Relaxed point defects in TmH3C3O6 (R3m)

Each is one defect in a periodic cell, named by the atoms that it adds and removes. Nearby atoms may have rearranged, and its site needn't be the most stable one. Unless it was free, the lattice is the bulk crystal's, which may come from another functional.

O in place of one H atom (C21H20O43Tm7, charge -1), loosely relaxed in r2SCAN:
91
Lattice="10.2461 0 0 5.123 -8.8734 0 5.123 -2.9578 -9.1201" pbc="T T T"
Tm 10.234 -11.787 -9.062
O 7.034 -3.83 -8.966
H 7.85 -7.466 -8.636
C 8.03 -4.557 -8.597
H 10.207 -3.102 -8.551
O 10.227 -7.343 -8.479
H 12.692 -7.323 -8.528
O 11.436 -5.143 -8.516
C 10.225 -8.593 -8.253
C 12.54 -4.546 -8.291
O 17.347 -9.985 -7.877
O 15.378 -6.541 -7.875
O 13.337 -10.013 -7.823
Tm 15.343 -8.853 -7.795
O 8.536 -4.517 -7.432
O 19.168 -11.077 -7.183
H 10.162 -8.907 -7.206
H 12.818 -4.4 -7.243
O 15.312 -4.414 -7.175
O 11.474 -10.988 -7.046
C 18.096 -10.43 -6.97
C 15.377 -5.664 -6.969
C 12.661 -10.563 -6.911
O 8.259 -7.128 -6.597
O 12.203 -7.008 -6.582
Tm 10.166 -5.802 -6.476
O 10.668 -3.5 -6.483
H 13.101 -10.648 -5.918
H 17.825 -10.255 -5.925
O 14.041 -8.096 -5.897
O 16.622 -8.089 -5.867
H 15.413 -5.989 -5.926
O 15.387 -10.276 -5.835
C 7.467 -7.458 -5.684
C 12.946 -7.482 -5.685
C 10.386 -2.654 -5.611
O 13.349 -4.13 -5.27
O 10.11 -9.493 -5.249
O 7.022 -4.168 -5.23
Tm 5.094 -2.945 -5.221
O 10.187 -7.366 -4.56
H 12.649 -7.367 -4.638
H 7.716 -7.208 -4.648
O 8.955 -5.116 -4.597
H 10.245 -2.98 -4.574
O 11.523 -5.19 -4.515
C 7.902 -4.423 -4.381
C 10.165 -8.618 -4.347
C 12.617 -4.566 -4.343
O 13.357 -9.979 -3.966
O 17.352 -9.98 -3.963
O 15.305 -6.561 -3.98
Tm 15.347 -8.835 -3.896
H 7.784 -4.054 -3.359
H 10.202 -8.94 -3.301
O 5.143 -4.435 -3.318
H 12.933 -4.421 -3.306
O 3.782 -2.241 -3.27
O 6.384 -2.178 -3.329
C 5.157 -5.682 -3.086
C 2.728 -1.56 -3.056
C 7.457 -1.545 -3.081
O 12.183 -7.158 -2.666
O 8.229 -7.01 -2.654
Tm 10.249 -5.916 -2.573
O 10.254 -3.603 -2.631
O 6.385 -8.085 -1.994
O 14.076 -8.115 -1.957
H 5.247 -5.995 -2.042
O 10.235 -1.469 -1.963
H 2.47 -1.38 -2.01
H 7.711 -1.392 -2.026
C 7.468 -7.469 -1.759
C 12.962 -7.54 -1.755
C 10.274 -2.717 -1.734
O 3.271 -4.662 -1.464
O 7.148 -4.117 -1.379
Tm 5.129 -3.024 -1.39
O 5.236 -0.626 -1.398
H 12.673 -7.382 -0.711
H 7.743 -7.335 -0.708
O 11.498 -5.221 -0.683
H 10.327 -3.029 -0.685
O 10.198 -7.402 -0.637
O 8.966 -5.166 -0.625
C 10.251 -8.664 -0.468
C 12.688 -4.779 -0.535
C 7.877 -4.539 -0.445
O 3.409 -2.378 -0.365
O 8.198 -1.163 -0.064
O 5.168 -6.524 -0.027

O in place of one C atom (C20H21O43Tm7, charge +2), loosely relaxed in r2SCAN:
91
Lattice="10.2461 0 0 5.123 -8.8734 0 5.123 -2.9578 -9.1201" pbc="T T T"
H 12.726 -7.338 -8.59
H 7.761 -7.155 -8.599
O 10.24 -7.347 -8.522
O 8.885 -5.213 -8.465
O 11.482 -5.179 -8.503
H 10.214 -3.057 -8.499
C 10.203 -8.602 -8.305
C 12.565 -4.539 -8.297
O 7.925 -4.35 -8.292
O 13.375 -9.987 -7.909
O 17.363 -10.021 -7.903
O 15.357 -6.557 -7.895
Tm 15.382 -8.856 -7.819
H 10.182 -8.922 -7.255
O 11.56 -11.115 -7.244
O 19.206 -11.081 -7.215
H 12.859 -4.386 -7.249
O 15.416 -4.423 -7.203
C 18.117 -10.451 -7.001
C 12.592 -10.396 -7.02
C 15.367 -5.682 -6.996
O 12.301 -7.102 -6.587
O 8.264 -6.959 -6.56
O 10.048 -3.68 -6.551
Tm 10.353 -5.981 -6.479
H 7.703 -4.11 -6.193
H 12.807 -10.154 -5.971
O 15.379 -10.401 -5.932
H 17.842 -10.286 -5.95
O 14.141 -8.152 -5.88
O 16.699 -8.125 -5.936
H 15.343 -6.006 -5.946
C 7.524 -7.499 -5.686
C 13.057 -7.528 -5.671
C 10.228 -2.767 -5.686
O 10.203 -9.503 -5.289
O 13.33 -4.071 -5.311
O 7.239 -4.033 -5.328
Tm 5.036 -2.896 -5.287
H 7.816 -7.417 -4.632
O 10.269 -7.393 -4.567
H 12.768 -7.358 -4.628
O 11.531 -5.189 -4.599
H 10.352 -3.066 -4.637
O 8.976 -5.191 -4.511
C 10.228 -8.645 -4.367
C 12.606 -4.543 -4.395
C 7.942 -4.566 -4.329
O 13.4 -10.049 -4.008
O 17.385 -10.019 -3.997
O 15.434 -6.596 -4.008
Tm 15.393 -8.887 -3.917
O 5.184 -4.446 -3.401
H 10.209 -8.982 -3.322
H 7.509 -4.387 -3.342
H 12.903 -4.393 -3.35
O 3.852 -2.237 -3.329
O 6.422 -2.225 -3.338
C 5.139 -5.696 -3.137
C 2.781 -1.594 -3.112
C 7.504 -1.586 -3.11
O 8.248 -7.075 -2.665
O 12.259 -7.076 -2.686
O 10.266 -3.623 -2.672
Tm 10.284 -5.947 -2.535
H 5.071 -5.978 -2.079
H 2.513 -1.421 -2.058
H 7.76 -1.405 -2.059
O 14.101 -8.134 -1.994
O 10.263 -1.494 -1.967
O 6.427 -8.155 -1.936
C 13.018 -7.5 -1.78
C 10.237 -2.753 -1.763
C 7.503 -7.5 -1.746
O 3.188 -4.141 -1.428
O 7.172 -4.145 -1.444
Tm 5.202 -3.024 -1.435
O 4.958 -0.724 -1.306
O 10.272 -7.446 -0.692
H 7.782 -7.309 -0.703
H 12.743 -7.324 -0.733
O 8.995 -5.19 -0.688
O 11.577 -5.159 -0.674
H 10.197 -3.076 -0.719
C 7.908 -4.564 -0.505
C 12.641 -4.49 -0.513
C 10.196 -8.684 -0.438
O 5.075 -6.52 -0.088
O 1.928 -1.368 -0.139
O 8.182 -1.123 -0.084
Tm 15.273 -8.806 -0.042

O in place of one C atom (C20H21O43Tm7, charge +1, atomic moments summing to 0.9 μB), loosely relaxed in r2SCAN:
91
Lattice="10.2461 0 0 5.123 -8.8734 0 5.123 -2.9578 -9.1201" pbc="T T T"
H 12.702 -7.33 -8.606
H 7.746 -7.209 -8.554
O 10.253 -7.37 -8.529
O 11.524 -5.187 -8.531
H 10.204 -3.083 -8.538
O 8.967 -5.19 -8.413
C 10.231 -8.625 -8.312
C 12.602 -4.545 -8.314
O 7.88 -4.437 -8.125
O 13.353 -9.987 -7.899
O 17.364 -10.015 -7.909
O 15.331 -6.553 -7.896
Tm 15.371 -8.859 -7.827
H 10.207 -8.94 -7.262
H 12.871 -4.378 -7.265
O 11.539 -11.103 -7.197
O 19.206 -11.081 -7.214
O 15.384 -4.428 -7.184
C 18.115 -10.451 -7.006
C 12.599 -10.42 -6.994
C 15.353 -5.688 -6.986
O 12.29 -7.085 -6.598
O 8.263 -7 -6.559
O 10.198 -3.647 -6.562
Tm 10.331 -5.953 -6.526
H 7.504 -4.282 -6.295
H 17.834 -10.291 -5.959
O 15.385 -10.373 -5.927
H 12.857 -10.217 -5.948
O 14.119 -8.143 -5.879
O 16.682 -8.13 -5.922
H 15.352 -6.02 -5.941
C 7.519 -7.517 -5.681
C 13.036 -7.516 -5.677
C 10.274 -2.743 -5.684
O 7.158 -4.113 -5.379
O 10.191 -9.488 -5.298
O 13.312 -4.069 -5.3
Tm 5.009 -2.886 -5.26
H 7.81 -7.427 -4.627
O 10.262 -7.375 -4.584
H 12.744 -7.346 -4.635
O 8.968 -5.169 -4.579
O 11.522 -5.191 -4.582
H 10.344 -3.04 -4.63
C 10.224 -8.627 -4.379
C 7.919 -4.57 -4.39
C 12.59 -4.536 -4.379
O 13.412 -10.058 -3.998
O 17.384 -10.03 -3.996
O 15.422 -6.581 -3.996
Tm 15.396 -8.883 -3.917
O 5.152 -4.433 -3.367
H 7.514 -4.358 -3.397
O 6.419 -2.233 -3.358
H 10.217 -8.962 -3.335
H 12.888 -4.376 -3.337
O 3.854 -2.223 -3.316
C 5.123 -5.684 -3.119
C 2.771 -1.592 -3.093
C 7.493 -1.59 -3.115
O 12.267 -7.081 -2.675
O 8.264 -7.048 -2.678
O 10.246 -3.621 -2.676
Tm 10.297 -5.937 -2.534
H 5.061 -5.979 -2.064
H 7.73 -1.397 -2.061
O 6.438 -8.141 -1.973
O 14.11 -8.139 -1.991
O 10.279 -1.492 -1.973
H 2.499 -1.43 -2.047
C 7.515 -7.496 -1.768
C 13.027 -7.511 -1.769
C 10.254 -2.747 -1.767
O 7.149 -4.128 -1.457
O 3.156 -4.103 -1.389
Tm 5.154 -2.97 -1.38
O 5.095 -0.678 -1.374
O 10.258 -7.424 -0.678
H 7.795 -7.332 -0.722
H 12.753 -7.344 -0.722
O 8.975 -5.175 -0.697
O 11.563 -5.16 -0.675
H 10.244 -3.069 -0.72
C 10.227 -8.677 -0.466
C 7.886 -4.55 -0.521
C 12.627 -4.492 -0.475
O 5.117 -6.546 -0.09
O 1.997 -1.227 -0.088
O 8.239 -1.146 -0.093
Tm 15.35 -8.852 -0.021

Tm in place of one O atom (C21H21O41Tm8, charge -1), loosely relaxed in r2SCAN:
91
Lattice="10.2461 0 0 5.123 -8.8734 0 5.123 -2.9578 -9.1201" pbc="T T T"
H 12.654 -7.323 -8.57
C 8.636 -3.756 -8.571
H 10.64 -3.239 -8.611
O 10.173 -7.283 -8.406
O 11.6 -5.213 -8.44
Tm 7.329 -5.775 -8.313
C 12.684 -4.575 -8.256
C 10.248 -8.543 -8.217
Tm 15.373 -9.058 -8.11
O 17.377 -10.175 -7.893
O 15.39 -6.655 -7.886
O 13.115 -9.688 -7.817
H 8.567 -3.283 -7.585
O 19.247 -11.157 -7.167
H 10.27 -8.89 -7.178
O 15.557 -4.569 -7.199
H 12.928 -4.332 -7.216
O 11.485 -11.057 -7.127
C 18.139 -10.552 -6.977
C 12.58 -10.415 -6.952
C 15.12 -5.757 -7.037
O 12.306 -7.054 -6.486
O 8.268 -6.77 -6.533
Tm 10.426 -5.843 -6.364
O 10.604 -3.622 -6.428
H 14.577 -5.993 -6.129
H 13.027 -10.488 -5.956
H 17.861 -10.354 -5.935
O 15.399 -10.338 -5.935
O 16.734 -7.987 -5.898
O 14.11 -8.147 -5.775
C 7.618 -7.502 -5.689
C 12.994 -7.599 -5.572
C 10.394 -2.687 -5.611
O 7.17 -4.185 -5.364
O 10.269 -9.53 -5.24
O 13.422 -4.196 -5.204
Tm 5.171 -2.971 -5.214
H 8.097 -7.666 -4.729
O 9.045 -5.127 -4.578
H 12.62 -7.56 -4.544
O 10.258 -7.414 -4.545
H 10.311 -2.939 -4.547
O 11.611 -5.237 -4.41
C 7.918 -4.568 -4.42
C 10.274 -8.668 -4.323
C 12.667 -4.551 -4.258
O 17.36 -9.936 -4.011
O 15.313 -6.532 -4.014
O 13.44 -10.07 -3.934
Tm 15.375 -8.844 -3.903
H 7.585 -4.415 -3.388
O 6.436 -2.257 -3.367
O 3.801 -2.218 -3.416
H 10.275 -8.993 -3.268
O 5.086 -4.426 -3.281
H 12.911 -4.258 -3.229
C 5.042 -5.682 -3.089
C 7.5 -1.629 -3.078
C 2.784 -1.515 -3.136
O 8.161 -7.012 -2.754
O 10.164 -3.588 -2.693
O 12.151 -7.267 -2.628
Tm 10.229 -6.003 -2.471
H 2.591 -1.292 -2.082
O 6.32 -8.033 -2.034
H 4.977 -6.018 -2.049
H 7.707 -1.464 -2.014
O 10.342 -1.474 -1.954
O 14.069 -8.153 -1.909
C 7.417 -7.417 -1.829
C 10.239 -2.734 -1.784
C 12.891 -7.697 -1.709
O 7.023 -4.125 -1.402
Tm 5.043 -2.948 -1.351
O 4.997 -0.851 -1.38
O 2.919 -3.654 -1.042
H 7.715 -7.244 -0.794
O 11.387 -5.292 -0.817
H 12.521 -7.685 -0.682
O 8.869 -5.164 -0.719
H 10.188 -3.092 -0.75
O 9.848 -7.598 -0.487
C 7.789 -4.541 -0.497
H 13.354 -5.617 -0.377
C 12.608 -4.825 -0.297
C 4.708 -0.157 -0.213
O 2.179 -0.793 -0.057
Tm 5.265 -8.767 -0.027
O 5.183 -6.443 -0.019
O 8.376 -1.267 -0.033

Tm in place of one O atom (C21H21O41Tm8, charge -3), loosely relaxed in r2SCAN:
91
Lattice="10.2461 0 0 5.123 -8.8734 0 5.123 -2.9578 -9.1201" pbc="T T T"
O 10.329 -9.404 -9.103
O 13.561 -4.316 -9.088
C 8.673 -3.758 -8.676
H 10.658 -3.193 -8.635
H 12.715 -7.317 -8.523
Tm 7.335 -5.81 -8.482
O 10.124 -7.276 -8.392
O 11.604 -5.218 -8.443
C 10.169 -8.539 -8.201
C 12.74 -4.699 -8.208
Tm 15.494 -8.945 -8.028
O 17.449 -10.193 -7.882
O 13.186 -9.703 -7.877
O 15.595 -6.738 -7.856
H 8.587 -3.339 -7.668
O 11.53 -11.032 -7.178
H 10.09 -8.884 -7.164
H 13.025 -4.588 -7.158
O 14.165 -2.365 -7.166
C 18.203 -10.587 -6.967
C 12.618 -10.379 -6.998
O 5.704 -4.642 -6.992
C 15.78 -6.01 -6.658
O 8.039 -6.465 -6.563
O 12.157 -7.123 -6.503
O 10.541 -3.673 -6.433
Tm 10.221 -5.903 -6.321
H 13.031 -10.416 -5.987
O 15.402 -10.374 -5.964
H 14.928 -6.13 -5.999
H 17.938 -10.366 -5.928
C 6.763 -6.687 -5.891
O 14.017 -8.161 -5.83
O 16.685 -8.026 -5.754
C 12.906 -7.611 -5.607
C 10.361 -2.724 -5.629
O 10.273 -9.591 -5.286
Tm 5.278 -3.075 -5.298
O 13.464 -4.28 -5.222
O 7.495 -3.808 -5.208
H 6.861 -6.228 -4.904
O 10.139 -7.476 -4.587
H 12.579 -7.543 -4.565
H 10.282 -2.959 -4.561
C 10.19 -8.729 -4.373
O 11.627 -5.293 -4.432
O 9.114 -5.136 -4.449
C 12.7 -4.633 -4.282
C 8.044 -4.472 -4.297
Tm 15.456 -8.822 -4.051
O 17.329 -10.127 -4.023
O 13.46 -10.034 -3.932
O 15.053 -6.588 -3.869
O 3.85 -2.274 -3.432
H 10.177 -9.053 -3.32
O 5.193 -4.472 -3.305
H 7.598 -4.488 -3.298
H 12.956 -4.355 -3.25
O 6.467 -2.222 -3.316
C 2.818 -1.59 -3.163
C 7.558 -1.626 -3.06
C 4.942 -5.685 -3.014
O 8.113 -7.024 -2.797
O 10.184 -3.59 -2.663
O 12.135 -7.362 -2.623
Tm 10.209 -6.105 -2.445
O 6.277 -8.042 -2.077
H 2.67 -1.276 -2.123
H 4.836 -5.935 -1.952
H 7.825 -1.519 -2.002
C 7.372 -7.423 -1.871
O 10.365 -1.497 -1.886
O 14.023 -8.192 -1.768
C 12.821 -7.797 -1.657
C 10.264 -2.757 -1.735
Tm 5.107 -2.906 -1.366
O 5.079 -0.806 -1.431
O 7.037 -4.136 -1.346
O 3.034 -3.734 -1.197
O 11.447 -5.306 -0.882
H 7.667 -7.242 -0.834
H 12.357 -7.837 -0.673
O 8.907 -5.15 -0.704
H 10.217 -3.134 -0.701
O 9.89 -7.552 -0.558
H 13.422 -5.71 -0.571
C 7.831 -4.538 -0.455
C 12.716 -4.895 -0.411
C 4.751 -0.108 -0.267
O 2.216 -0.756 -0.167
Tm 5.279 -8.838 -0.01

Tm in place of one O atom (C21H21O41Tm8, charge -2, atomic moments summing to 0.7 μB), loosely relaxed in r2SCAN:
91
Lattice="10.2461 0 0 5.123 -8.8734 0 5.123 -2.9578 -9.1201" pbc="T T T"
O 10.313 -9.42 -9.105
O 13.539 -4.305 -9.089
C 8.684 -3.729 -8.662
H 10.667 -3.174 -8.619
H 12.746 -7.309 -8.512
Tm 7.255 -5.689 -8.506
O 11.585 -5.227 -8.464
O 10.12 -7.299 -8.399
C 10.202 -8.555 -8.193
C 12.713 -4.692 -8.216
O 17.446 -10.084 -7.884
O 13.137 -9.726 -7.858
Tm 15.382 -9.003 -7.919
O 15.632 -6.809 -7.861
H 8.606 -3.323 -7.648
O 11.487 -11.057 -7.162
H 10.171 -8.897 -7.152
H 12.982 -4.575 -7.162
O 14.121 -2.343 -7.182
C 18.182 -10.532 -6.973
C 12.572 -10.408 -6.978
O 5.71 -4.686 -7.044
C 15.784 -6.053 -6.675
O 8.006 -6.496 -6.646
O 12.157 -7.134 -6.509
O 10.527 -3.694 -6.436
Tm 10.203 -5.922 -6.327
H 12.992 -10.445 -5.969
O 15.388 -10.399 -5.958
H 14.911 -6.146 -6.04
H 17.919 -10.328 -5.931
O 14.022 -8.182 -5.859
C 6.756 -6.709 -5.91
O 16.682 -8.045 -5.762
C 12.914 -7.619 -5.622
C 10.359 -2.752 -5.624
O 10.259 -9.601 -5.276
Tm 5.257 -3.077 -5.275
O 13.469 -4.289 -5.24
O 7.457 -3.832 -5.219
H 6.896 -6.243 -4.935
O 10.127 -7.48 -4.582
H 12.606 -7.543 -4.574
H 10.296 -2.984 -4.554
O 9.092 -5.151 -4.463
C 10.186 -8.734 -4.367
O 11.626 -5.294 -4.445
C 12.7 -4.637 -4.303
C 8.025 -4.478 -4.306
O 17.329 -10.143 -4.011
Tm 15.465 -8.812 -4.043
O 13.47 -10.033 -3.934
O 15.069 -6.582 -3.887
O 3.859 -2.28 -3.408
H 10.186 -9.052 -3.313
O 5.193 -4.465 -3.288
H 7.602 -4.473 -3.297
H 12.959 -4.347 -3.278
O 6.477 -2.22 -3.302
C 2.827 -1.587 -3.154
C 7.572 -1.621 -3.057
C 4.976 -5.691 -3.021
O 8.117 -7.018 -2.778
O 12.111 -7.329 -2.607
O 10.182 -3.608 -2.64
Tm 10.197 -6.098 -2.446
O 6.275 -8.046 -2.074
H 2.687 -1.244 -2.121
H 4.922 -5.964 -1.961
H 7.845 -1.51 -2
C 7.365 -7.421 -1.859
O 10.367 -1.51 -1.863
O 13.998 -8.176 -1.767
C 12.793 -7.793 -1.651
C 10.243 -2.769 -1.715
Tm 5.179 -2.869 -1.367
O 5.107 -0.777 -1.412
O 7.091 -4.132 -1.339
O 3.03 -3.713 -1.171
H 7.648 -7.236 -0.82
O 11.525 -5.234 -0.836
H 12.328 -7.852 -0.667
O 8.947 -5.164 -0.675
H 10.165 -3.143 -0.68
H 13.522 -5.708 -0.568
C 12.8 -4.905 -0.646
O 9.894 -7.528 -0.525
C 7.873 -4.538 -0.44
C 4.76 -0.086 -0.253
O 2.216 -0.722 -0.14
Tm 5.237 -8.81 -0.011

H in place of one O atom (C21H22O41Tm7, charge +1), loosely relaxed in r2SCAN:
91
Lattice="10.2461 0 0 5.123 -8.8734 0 5.123 -2.9578 -9.1201" pbc="T T T"
H 12.69 -7.327 -8.581
O 10.27 -7.411 -8.514
H 7.799 -7.338 -8.548
O 8.974 -5.182 -8.521
O 11.554 -5.189 -8.514
H 10.256 -3.082 -8.546
C 10.277 -8.666 -8.297
C 7.899 -4.557 -8.285
C 12.645 -4.568 -8.298
O 13.327 -10.033 -7.862
O 17.342 -10.011 -7.926
O 15.352 -6.526 -7.861
Tm 15.346 -8.858 -7.82
O 19.184 -11.077 -7.235
H 10.262 -8.98 -7.249
H 7.639 -4.398 -7.233
H 12.909 -4.397 -7.249
O 11.542 -11.13 -7.051
O 15.41 -4.431 -7.052
C 18.093 -10.446 -7.024
C 12.616 -10.45 -6.913
C 15.359 -5.701 -6.912
O 12.267 -7.08 -6.584
O 8.244 -6.989 -6.571
Tm 10.301 -5.945 -6.571
O 10.181 -3.646 -6.571
H 17.814 -10.284 -5.977
O 15.388 -10.373 -5.927
H 12.925 -10.238 -5.885
O 14.101 -8.143 -5.877
O 16.678 -8.141 -5.924
H 15.331 -6.074 -5.884
C 7.504 -7.506 -5.688
C 13.017 -7.516 -5.669
C 10.255 -2.745 -5.69
O 10.073 -9.461 -5.284
O 13.228 -3.992 -5.285
H 7.318 -4.214 -5.242
Tm 4.9 -2.829 -5.233
H 7.786 -7.397 -4.634
O 10.233 -7.353 -4.577
H 12.73 -7.351 -4.624
O 8.951 -5.165 -4.561
O 11.486 -5.186 -4.574
H 10.3 -3.042 -4.635
C 10.17 -8.6 -4.367
C 7.91 -4.559 -4.369
C 12.533 -4.507 -4.366
O 13.431 -10.062 -3.991
O 17.379 -10.035 -3.973
O 15.424 -6.604 -3.991
Tm 15.396 -8.888 -3.901
O 5.162 -4.44 -3.441
H 7.553 -4.352 -3.354
O 6.424 -2.248 -3.435
H 10.2 -8.938 -3.324
H 12.842 -4.363 -3.324
O 3.835 -2.215 -3.244
C 5.13 -5.68 -3.143
C 7.483 -1.602 -3.141
C 2.744 -1.586 -3.046
O 12.263 -7.08 -2.667
O 8.252 -7.033 -2.674
O 10.22 -3.629 -2.671
Tm 10.286 -5.937 -2.54
H 5.075 -5.942 -2.079
H 7.684 -1.418 -2.077
O 6.431 -8.139 -1.984
O 14.109 -8.147 -1.985
O 10.264 -1.499 -1.985
H 2.452 -1.418 -2.005
C 7.503 -7.492 -1.768
C 13.026 -7.521 -1.766
C 10.241 -2.75 -1.767
O 3.168 -4.151 -1.385
O 7.133 -4.119 -1.43
O 5.177 -0.668 -1.383
Tm 5.139 -2.964 -1.321
O 10.244 -7.416 -0.674
H 12.748 -7.36 -0.719
H 7.781 -7.336 -0.721
O 8.961 -5.174 -0.668
O 11.546 -5.163 -0.674
H 10.244 -3.068 -0.719
C 10.267 -8.671 -0.471
C 12.645 -4.556 -0.472
C 7.871 -4.545 -0.496
O 5.176 -6.585 -0.078
O 8.292 -1.191 -0.079
O 1.994 -1.151 -0.038
Tm 0.015 -0.007 -0.012

H in place of one Tm atom (C21H22O42Tm6, charge -2), loosely relaxed in r2SCAN:
91
Lattice="10.2461 0 0 5.123 -8.8734 0 5.123 -2.9578 -9.1201" pbc="T T T"
O 7.231 -3.723 -8.982
H 7.814 -7.42 -8.523
H 12.709 -7.314 -8.512
O 8.848 -5.184 -8.518
H 10.302 -3.071 -8.519
C 10.252 -8.633 -8.36
O 10.205 -7.336 -8.434
O 11.412 -5.187 -8.421
C 12.558 -4.569 -8.36
H 6.675 -3.073 -8.351
C 7.923 -4.433 -8.159
O 13.394 -10.009 -7.871
O 17.367 -10.013 -7.883
O 15.445 -6.588 -7.877
Tm 15.401 -8.872 -7.834
H 10.156 -9.042 -7.347
H 12.917 -4.359 -7.345
O 11.606 -11.126 -7.132
H 7.677 -4.34 -7.097
O 19.16 -11.041 -7.012
C 12.538 -10.277 -6.988
O 15.456 -4.514 -7.028
C 18.028 -10.522 -6.915
C 15.289 -5.75 -6.93
O 12.255 -7.062 -6.556
O 8.212 -7.04 -6.565
O 10.145 -3.632 -6.57
Tm 10.247 -5.948 -6.522
H 12.59 -9.791 -6.018
H 15.015 -6.141 -5.953
H 17.571 -10.482 -5.928
O 15.319 -10.378 -5.9
O 16.655 -8.16 -5.877
O 14.086 -8.13 -5.872
C 7.481 -7.515 -5.659
C 10.165 -2.751 -5.672
C 13.009 -7.497 -5.65
O 10.285 -9.544 -5.265
O 13.362 -4.145 -5.262
Tm 5.099 -2.982 -5.256
O 7.146 -4.085 -5.245
H 7.77 -7.373 -4.612
O 10.247 -7.409 -4.627
H 12.731 -7.339 -4.601
O 8.963 -5.198 -4.593
O 11.502 -5.181 -4.604
H 10.171 -3.065 -4.621
C 10.251 -8.654 -4.382
C 7.894 -4.559 -4.356
C 12.589 -4.567 -4.371
O 13.295 -10.108 -4.105
O 15.4 -6.503 -4.067
O 17.409 -10.1 -4.027
Tm 15.37 -8.894 -3.942
H 10.224 -8.951 -3.328
O 5.119 -4.424 -3.263
H 7.623 -4.414 -3.305
H 12.853 -4.408 -3.319
O 6.371 -2.24 -3.254
O 3.849 -2.244 -3.227
C 5.128 -5.69 -3.112
C 2.76 -1.611 -3.077
C 7.479 -1.62 -3.132
O 8.353 -7.008 -2.682
O 10.213 -3.72 -2.651
O 12.121 -7.025 -2.645
Tm 10.242 -5.908 -2.566
O 14.016 -8.112 -2.376
O 6.473 -8.113 -2.329
O 10.245 -1.54 -2.298
H 5.122 -6.063 -2.08
H 2.443 -1.39 -2.051
H 7.822 -1.428 -2.11
C 7.455 -7.482 -1.915
C 13.024 -7.535 -1.906
C 10.233 -2.708 -1.878
O 3.12 -4.115 -1.355
O 7.132 -4.106 -1.35
Tm 5.143 -2.974 -1.274
O 5.081 -0.656 -1.348
H 12.929 -7.465 -0.814
H 7.56 -7.325 -0.837
H 10.242 -2.87 -0.793
O 11.533 -5.182 -0.653
O 10.232 -7.406 -0.642
O 8.957 -5.171 -0.625
C 10.249 -8.657 -0.441
C 12.629 -4.581 -0.445
C 7.877 -4.535 -0.431
O 5.281 -6.422 -0.202
O 8.093 -1.277 -0.219

H in place of one Tm atom (C21H22O42Tm6, charge -1, atomic moments summing to 0.9 μB), loosely relaxed in r2SCAN:
91
Lattice="10.2461 0 0 5.123 -8.8734 0 5.123 -2.9578 -9.1201" pbc="T T T"
O 7.231 -3.761 -8.977
H 7.795 -7.377 -8.518
O 10.215 -7.36 -8.455
H 12.7 -7.319 -8.51
O 8.876 -5.187 -8.503
H 10.296 -3.056 -8.516
C 10.211 -8.642 -8.429
O 11.424 -5.193 -8.434
H 6.666 -3.109 -8.37
C 12.564 -4.596 -8.33
C 7.942 -4.447 -8.147
O 13.385 -10.014 -7.879
O 17.356 -10.02 -7.885
Tm 15.388 -8.89 -7.835
O 15.408 -6.591 -7.839
H 10.147 -9.119 -7.438
H 12.89 -4.345 -7.308
O 11.601 -11.125 -7.129
H 7.691 -4.344 -7.085
O 19.158 -11.013 -6.999
C 12.562 -10.309 -6.974
O 15.39 -4.492 -7.044
C 18.009 -10.522 -6.912
C 15.357 -5.731 -6.913
O 8.23 -7.069 -6.565
O 12.257 -7.051 -6.561
O 10.16 -3.636 -6.576
Tm 10.245 -5.945 -6.492
H 12.674 -9.874 -5.982
H 17.541 -10.504 -5.93
O 15.304 -10.381 -5.906
O 16.66 -8.17 -5.87
O 14.087 -8.123 -5.87
H 15.285 -6.113 -5.867
C 7.496 -7.54 -5.657
C 13.012 -7.482 -5.652
C 10.158 -2.756 -5.676
O 10.315 -9.504 -5.294
O 13.38 -4.162 -5.271
Tm 5.094 -2.933 -5.264
O 7.091 -4.117 -5.243
H 7.793 -7.397 -4.61
O 10.258 -7.383 -4.619
H 12.736 -7.31 -4.604
O 8.944 -5.184 -4.609
O 11.496 -5.153 -4.611
H 10.15 -3.071 -4.626
C 10.27 -8.63 -4.392
C 7.867 -4.565 -4.36
C 12.583 -4.545 -4.379
O 13.328 -10.146 -4.056
O 15.356 -6.495 -4.072
O 17.37 -10.131 -4.022
Tm 15.361 -8.927 -3.941
H 10.24 -8.947 -3.344
O 5.096 -4.412 -3.251
H 7.609 -4.417 -3.305
H 12.833 -4.354 -3.328
O 3.851 -2.218 -3.248
O 6.37 -2.236 -3.24
C 5.11 -5.668 -3.127
C 2.75 -1.607 -3.082
C 7.481 -1.632 -3.098
O 8.366 -7.007 -2.695
O 12.133 -6.98 -2.657
O 10.204 -3.698 -2.656
Tm 10.242 -5.892 -2.565
O 6.465 -8.083 -2.375
O 14.005 -8.112 -2.393
O 10.255 -1.526 -2.234
H 5.129 -6.065 -2.084
H 2.452 -1.378 -2.053
H 7.807 -1.431 -2.066
C 7.462 -7.481 -1.941
C 13.016 -7.523 -1.921
C 10.238 -2.709 -1.857
O 3.11 -4.094 -1.354
O 7.102 -4.12 -1.346
Tm 5.129 -2.949 -1.289
O 5.104 -0.648 -1.347
H 7.568 -7.35 -0.859
H 12.912 -7.469 -0.83
H 10.254 -2.905 -0.774
O 10.236 -7.397 -0.647
O 8.947 -5.163 -0.63
O 11.522 -5.159 -0.644
C 10.255 -8.646 -0.44
C 12.615 -4.552 -0.44
C 7.863 -4.538 -0.431
O 5.154 -6.431 -0.297
O 8.175 -1.349 -0.158
